Relaxed structures: HfAgGe2

Films of HfAgGe2 with (100) faces were cut to different thicknesses. Each has the bulk's composition, and bare surfaces. Indices refer to the conventional cell of the ordered crystal (P4/nmm). The in-plane lattice was held at the bulk's, and all atoms relaxed.

The (100) surface of HfAgGe2 (P4/nmm), 3.8 Å film, relaxed in r2SCAN:
8
Lattice="3.842 0 0 0 9.6151 0 0 0 14.9187" pbc="T T F"
Ag 1.921 8.973 6.069
Ge 0 1.013 6.159
Ge 1.921 5.156 6.678
Hf 1.921 2.483 7.416
Hf 0 7.132 7.502
Ge 0 4.459 8.241
Ag 0 0.642 8.85
Ge 1.921 8.602 8.759

The (100) surface of HfAgGe2 (P4/nmm), 3.8 Å film, relaxed in PBEsol:
8
Lattice="3.8372 0 0 0 9.3962 0 0 0 14.9187" pbc="T T F"
Ge 0 0.77 6.078
Ag 1.919 8.519 6.106
Ge 1.919 5.192 6.769
Hf 1.919 2.354 7.167
Hf 0 7.042 7.752
Ge 0 4.204 8.15
Ag 0 0.877 8.813
Ge 1.919 8.626 8.841

The (100) surface of HfAgGe2 (P4/nmm), 5.8 Å film, relaxed in r2SCAN:
12
Lattice="3.842 0 0 0 9.6151 0 0 0 16.8374" pbc="T T F"
Ag 1.921 9.553 6.297
Ge 1.921 4.969 6.515
Ge 0 1.826 6.632
Hf 0 7.027 6.643
Hf 1.921 2.822 8.419
Ge 0 4.885 8.419
Ge 1.921 7.472 8.419
Ag 0 9.527 8.419
Ge 0 1.826 10.205
Hf 0 7.027 10.195
Ge 1.921 4.969 10.323
Ag 1.921 9.553 10.54

The (100) surface of HfAgGe2 (P4/nmm), 5.8 Å film, relaxed in PBEsol:
12
Lattice="3.8372 0 0 0 9.3962 0 0 0 16.8374" pbc="T T F"
Ag 1.919 9.346 6.315
Ge 1.919 4.822 6.528
Ge 0 1.827 6.584
Hf 0 6.89 6.644
Hf 1.919 2.676 8.419
Ge 0 4.734 8.419
Ge 1.919 7.297 8.419
Ag 0 9.353 8.419
Hf 0 6.89 10.194
Ge 0 1.827 10.254
Ge 1.919 4.822 10.309
Ag 1.919 9.346 10.523

The (100) surface of HfAgGe2 (P4/nmm), 7.7 Å film, relaxed in r2SCAN:
16
Lattice="3.842 0 0 0 9.6151 0 0 0 18.7561" pbc="T T F"
Ge 0 1.715 6.238
Ag 1.921 9.505 6.29
Ge 1.921 4.917 6.566
Hf 0 7.056 6.838
Hf 1.921 2.69 8.272
Ag 0 0.056 8.351
Ge 0 4.824 8.365
Ge 1.921 7.553 8.586
Ge 0 2.062 10.17
Ge 1.921 4.791 10.391
Ag 1.921 9.559 10.405
Hf 0 6.925 10.484
Hf 1.921 2.559 11.918
Ge 0 4.698 12.191
Ag 0 0.111 12.466
Ge 1.921 7.9 12.518

The (100) surface of HfAgGe2 (P4/nmm), 7.7 Å film, relaxed in PBEsol:
16
Lattice="3.8372 0 0 0 9.3962 0 0 0 18.7561" pbc="T T F"
Ge 0 1.748 6.247
Ag 1.919 9.306 6.308
Ge 1.919 4.763 6.565
Hf 0 6.897 6.781
Hf 1.919 2.572 8.318
Ag 0 0.055 8.356
Ge 0 4.695 8.378
Ge 1.919 7.393 8.533
Ge 0 2.003 10.223
Ge 1.919 4.702 10.378
Hf 0 6.825 10.438
Ag 1.919 9.342 10.4
Hf 1.919 2.5 11.976
Ge 0 4.633 12.191
Ag 0 0.09 12.448
Ge 1.919 7.648 12.509

The (100) surface of HfAgGe2 (P4/nmm), 9.6 Å film, relaxed in r2SCAN:
20
Lattice="3.842 0 0 0 9.6151 0 0 0 20.6748" pbc="T T F"
Ge 0 1.869 6.281
Ag 1.921 9.595 6.286
Ge 1.921 4.842 6.559
Hf 0 6.964 6.783
Ag 0 0.088 8.321
Hf 1.921 2.671 8.425
Ge 0 4.781 8.405
Ge 1.921 7.633 8.441
Ge 0 2.019 10.337
Ge 1.921 4.808 10.337
Hf 0 6.987 10.337
Ag 1.921 9.599 10.337
Hf 1.921 2.671 12.25
Ge 1.921 7.633 12.233
Ge 0 4.781 12.27
Ag 0 0.088 12.354
Hf 0 6.964 13.892
Ge 1.921 4.842 14.116
Ge 0 1.869 14.394
Ag 1.921 9.595 14.389

The (100) surface of HfAgGe2 (P4/nmm), 9.6 Å film, relaxed in PBEsol:
20
Lattice="3.8372 0 0 0 9.3962 0 0 0 20.6748" pbc="T T F"
Ge 0 1.888 6.298
Ag 1.919 9.384 6.308
Ge 1.919 4.705 6.553
Hf 0 6.828 6.749
Ag 0 0.076 8.325
Hf 1.919 2.568 8.448
Ge 0 4.668 8.412
Ge 1.919 7.444 8.435
Ge 0 1.961 10.337
Ge 1.919 4.706 10.337
Hf 0 6.859 10.337
Ag 1.919 9.371 10.337
Hf 1.919 2.568 12.227
Ge 1.919 7.444 12.24
Ge 0 4.668 12.263
Ag 0 0.076 12.35
Hf 0 6.828 13.926
Ge 1.919 4.705 14.122
Ge 0 1.888 14.377
Ag 1.919 9.384 14.367
